Relaxed structures: I-42d AgAlTe2(101) on P63/mmc SrAgP(0001)

3 cells of AgAlTe2(101) on 8 of SrAgP(0001), with [11-1] along [01-10]; the film is strained by +3.3% and +0.1% in the plane and −1.6% along its normal. The learned potential PET-MAD placed the film on the substrate, for up to three pairs of terminations. DFT then relaxed up to 6 Å on each side of the interface, with the rest of the substrate held and the rest of the film rigid, and the same atoms of each slab alone.

The interface (Ag72Al24P48Sr48Te48), relaxed in r2SCAN+rVV10:
240
Lattice="-6.591 -3.8053 0 8.7879 -15.2212 0 0 0 60.48" pbc="T T F"
Ag 4.779 -12.463 6.977
Ag 2.582 -8.658 6.977
Ag 0.385 -4.852 6.977
Ag -1.812 -1.047 6.977
P 6.527 -13.99 7.596
P 4.33 -10.185 7.596
P 2.133 -6.38 7.596
P -0.064 -2.574 7.596
Sr 6.489 -11.475 9.286
Sr 4.293 -7.67 9.286
Sr 2.095 -3.865 9.286
Sr -0.101 -0.06 9.286
Sr 4.49 -15.165 9.38
Sr 2.293 -11.36 9.38
Sr 0.096 -7.554 9.38
Sr -2.101 -3.749 9.38
P 2.214 -16.48 11.345
Ag 2.183 -13.961 11.307
P 0.017 -12.674 11.345
Ag -0.014 -10.156 11.307
P -2.18 -8.869 11.345
Ag -2.211 -6.35 11.307
P -4.377 -5.064 11.345
Ag -4.408 -2.545 11.307
Ag 6.618 -13.939 11.39
P 4.383 -12.69 11.443
Ag 4.421 -10.134 11.39
P 2.186 -8.885 11.443
Ag 2.224 -6.329 11.39
P -0.011 -5.08 11.443
Ag 0.027 -2.523 11.39
P -2.208 -1.274 11.443
Sr 4.394 -15.221 13.431
Sr 2.197 -11.416 13.431
Sr 6.591 -11.416 13.431
Sr 0 -7.611 13.431
Sr 4.394 -7.611 13.431
Sr -2.197 -3.805 13.431
Sr 2.197 -3.805 13.431
Sr 0 0 13.431
Ag 2.197 -16.49 15.493
P 2.197 -13.953 15.493
P 6.591 -13.953 15.493
Ag 0 -12.684 15.493
Ag 4.394 -12.684 15.493
P 0 -10.147 15.493
P 4.394 -10.147 15.493
Ag -2.197 -8.879 15.493
Ag 2.197 -8.879 15.493
P -2.197 -6.342 15.493
P 2.197 -6.342 15.493
Ag -4.394 -5.074 15.493
Ag 0 -5.074 15.493
P -4.394 -2.537 15.493
P 0 -2.537 15.493
Ag -2.197 -1.268 15.493
Sr 4.394 -15.221 17.556
Sr 2.197 -11.416 17.556
Sr 6.591 -11.416 17.556
Sr 0 -7.611 17.556
Sr 4.394 -7.611 17.556
Sr -2.197 -3.805 17.556
Sr 2.197 -3.805 17.556
Sr 0 0 17.556
P 2.197 -16.49 19.619
Ag 2.197 -13.953 19.619
Ag 6.591 -13.953 19.619
P 0 -12.684 19.619
P 4.394 -12.684 19.619
Ag 0 -10.147 19.619
Ag 4.394 -10.147 19.619
P -2.197 -8.879 19.619
P 2.197 -8.879 19.619
Ag -2.197 -6.342 19.619
Ag 2.197 -6.342 19.619
P -4.394 -5.074 19.619
P 0 -5.074 19.619
Ag -4.394 -2.537 19.619
Ag 0 -2.537 19.619
P -2.197 -1.268 19.619
Sr 4.394 -15.221 21.682
Sr 2.197 -11.416 21.682
Sr 6.591 -11.416 21.682
Sr 0 -7.611 21.682
Sr 4.394 -7.611 21.682
Sr -2.197 -3.805 21.682
Sr 2.197 -3.805 21.682
Sr 0 0 21.682
Ag 2.197 -16.49 23.745
P 2.197 -13.953 23.745
P 6.591 -13.953 23.745
Ag 0 -12.684 23.745
Ag 4.394 -12.684 23.745
P 0 -10.147 23.745
P 4.394 -10.147 23.745
Ag -2.197 -8.879 23.745
Ag 2.197 -8.879 23.745
P -2.197 -6.342 23.745
P 2.197 -6.342 23.745
Ag -4.394 -5.074 23.745
Ag 0 -5.074 23.745
P -4.394 -2.537 23.745
P 0 -2.537 23.745
Ag -2.197 -1.268 23.745
Sr 4.394 -15.221 25.808
Sr 2.197 -11.416 25.808
Sr 6.591 -11.416 25.808
Sr 0 -7.611 25.808
Sr 4.394 -7.611 25.808
Sr -2.197 -3.805 25.808
Sr 2.197 -3.805 25.808
Sr 0 0 25.808
P 6.587 -16.478 27.812
P 0.017 -12.692 27.786
P 2.21 -8.864 27.85
P -4.393 -5.1 27.793
P 2.196 -16.488 27.856
Ag 2.208 -13.963 27.886
Ag 6.6 -13.952 27.891
P 4.416 -12.697 27.893
Ag 0.024 -10.154 27.902
Ag 4.418 -10.177 27.886
P -2.208 -8.883 27.88
Ag -2.205 -6.341 27.853
Ag 2.189 -6.341 27.923
P 0.011 -5.09 27.939
Ag -0.032 -2.54 27.929
Ag -4.394 -2.556 28.008
Sr -2.136 -11.456 29.815
Sr 4.421 -15.205 29.949
Sr 2.247 -11.442 29.907
Sr -0.096 -7.637 29.873
Sr -4.408 -7.519 29.901
Sr 0.114 -15.238 29.992
Sr 8.745 -15.241 29.969
Sr -2.193 -3.886 29.978
P -4.434 -2.606 31.407
P -0.043 -10.197 31.489
P 2.117 -13.858 31.817
Te 4.513 -10.065 31.883
Ag -0.039 -2.575 31.924
P -2.431 -6.5 31.998
Ag 2.549 -16.312 32.191
Ag 1.97 -9.056 32.195
Ag -4.308 -4.87 32.301
Ag -1.761 -8.841 32.355
Ag 0.213 -12.35 32.515
Ag -2.579 -1.513 32.462
Ag 4.206 -12.775 32.623
Te 6.749 -14.072 32.654
Te -0.2 -5.576 32.706
Ag 1.769 -13.581 34.311
Ag -3.212 -7.666 34.264
Al 0.232 -10.996 34.727
Te 1.044 -2.569 34.72
Te 2.267 -9.367 34.898
Te 3.158 -15.915 34.987
Al 7.435 -13.39 35.181
Al -0.577 -4.574 35.205
Te -2.85 -3.327 35.625
Te 5.159 -12.127 35.697
Te -2.055 -9.736 35.688
Al 3.355 -13.803 36.591
Al 2.525 -7.459 36.563
Al -4.772 -4.809 36.654
Te 1.02 -12.53 36.952
Te 8.291 -15.006 37.122
Te 0.308 -6.13 37.114
Ag 5.624 -10.411 37.9
Ag -1.7 -7.874 37.9
Ag -2.432 -1.532 37.9
Te 4.058 -15.31 38.589
Te 3.326 -8.968 38.589
Te -3.997 -6.431 38.589
Ag 2.108 -17.168 39.325
Ag 1.376 -10.825 39.325
Ag 0.643 -4.483 39.325
Te 6.36 -12.01 40.063
Te -0.963 -9.473 40.063
Te -1.695 -3.131 40.063
Al 4.501 -13.78 40.68
Al 3.769 -7.438 40.68
Al -3.555 -4.902 40.68
Te 2.252 -12.539 41.351
Te 1.519 -6.196 41.351
Te -5.804 -3.659 41.351
Al 0.273 -14.149 42.035
Al -0.459 -7.807 42.035
Al -1.191 -1.465 42.035
Te 5.396 -15.318 42.625
Te 4.663 -8.976 42.625
Te -2.66 -6.439 42.625
Ag 3.333 -17.029 43.416
Ag 2.601 -10.687 43.416
Ag 1.868 -4.345 43.416
Te 1.036 -15.586 44.105
Te 0.303 -9.244 44.105
Te -0.429 -2.902 44.105
Ag 5.676 -13.638 44.841
Ag -1.647 -11.101 44.841
Ag -2.38 -4.759 44.841
Te 3.337 -12.285 45.579
Te 2.605 -5.943 45.579
Te -4.718 -3.406 45.579
Al 1.478 -14.056 46.196
Al 0.746 -7.714 46.196
Al 0.013 -1.372 46.196
Te 6.552 -15.351 46.866
Te -0.772 -12.814 46.866
Te -1.504 -6.472 46.866
Al 4.574 -16.961 47.551
Al 3.841 -10.619 47.551
Al -3.482 -8.082 47.551
Te 2.373 -15.594 48.141
Te 1.64 -9.252 48.141
Te 0.908 -2.91 48.141
Ag 6.912 -13.493 48.97
Ag -0.411 -10.956 48.97
Ag -1.143 -4.614 48.97
Te 4.617 -12.033 49.618
Te -2.706 -9.496 49.618
Te -3.438 -3.154 49.618
Ag 2.847 -14.063 50.446
Ag 2.115 -7.721 50.446
Ag -5.208 -5.184 50.446
Te 7.783 -15.197 51.007
Te 0.46 -12.66 51.007
Te -0.272 -6.318 51.007
Al 5.794 -16.865 51.735
Al 5.062 -10.523 51.735
Al -2.261 -7.986 51.735
Al 1.45 -16.791 52.299
Al 0.718 -10.449 52.299
Al -0.015 -4.107 52.299
Te 3.682 -15.554 52.658
Te 2.949 -9.212 52.658
Te -4.374 -6.675 52.658
Te 6.023 -12.09 53.564
Te -1.3 -9.554 53.564
Te -2.032 -3.211 53.564
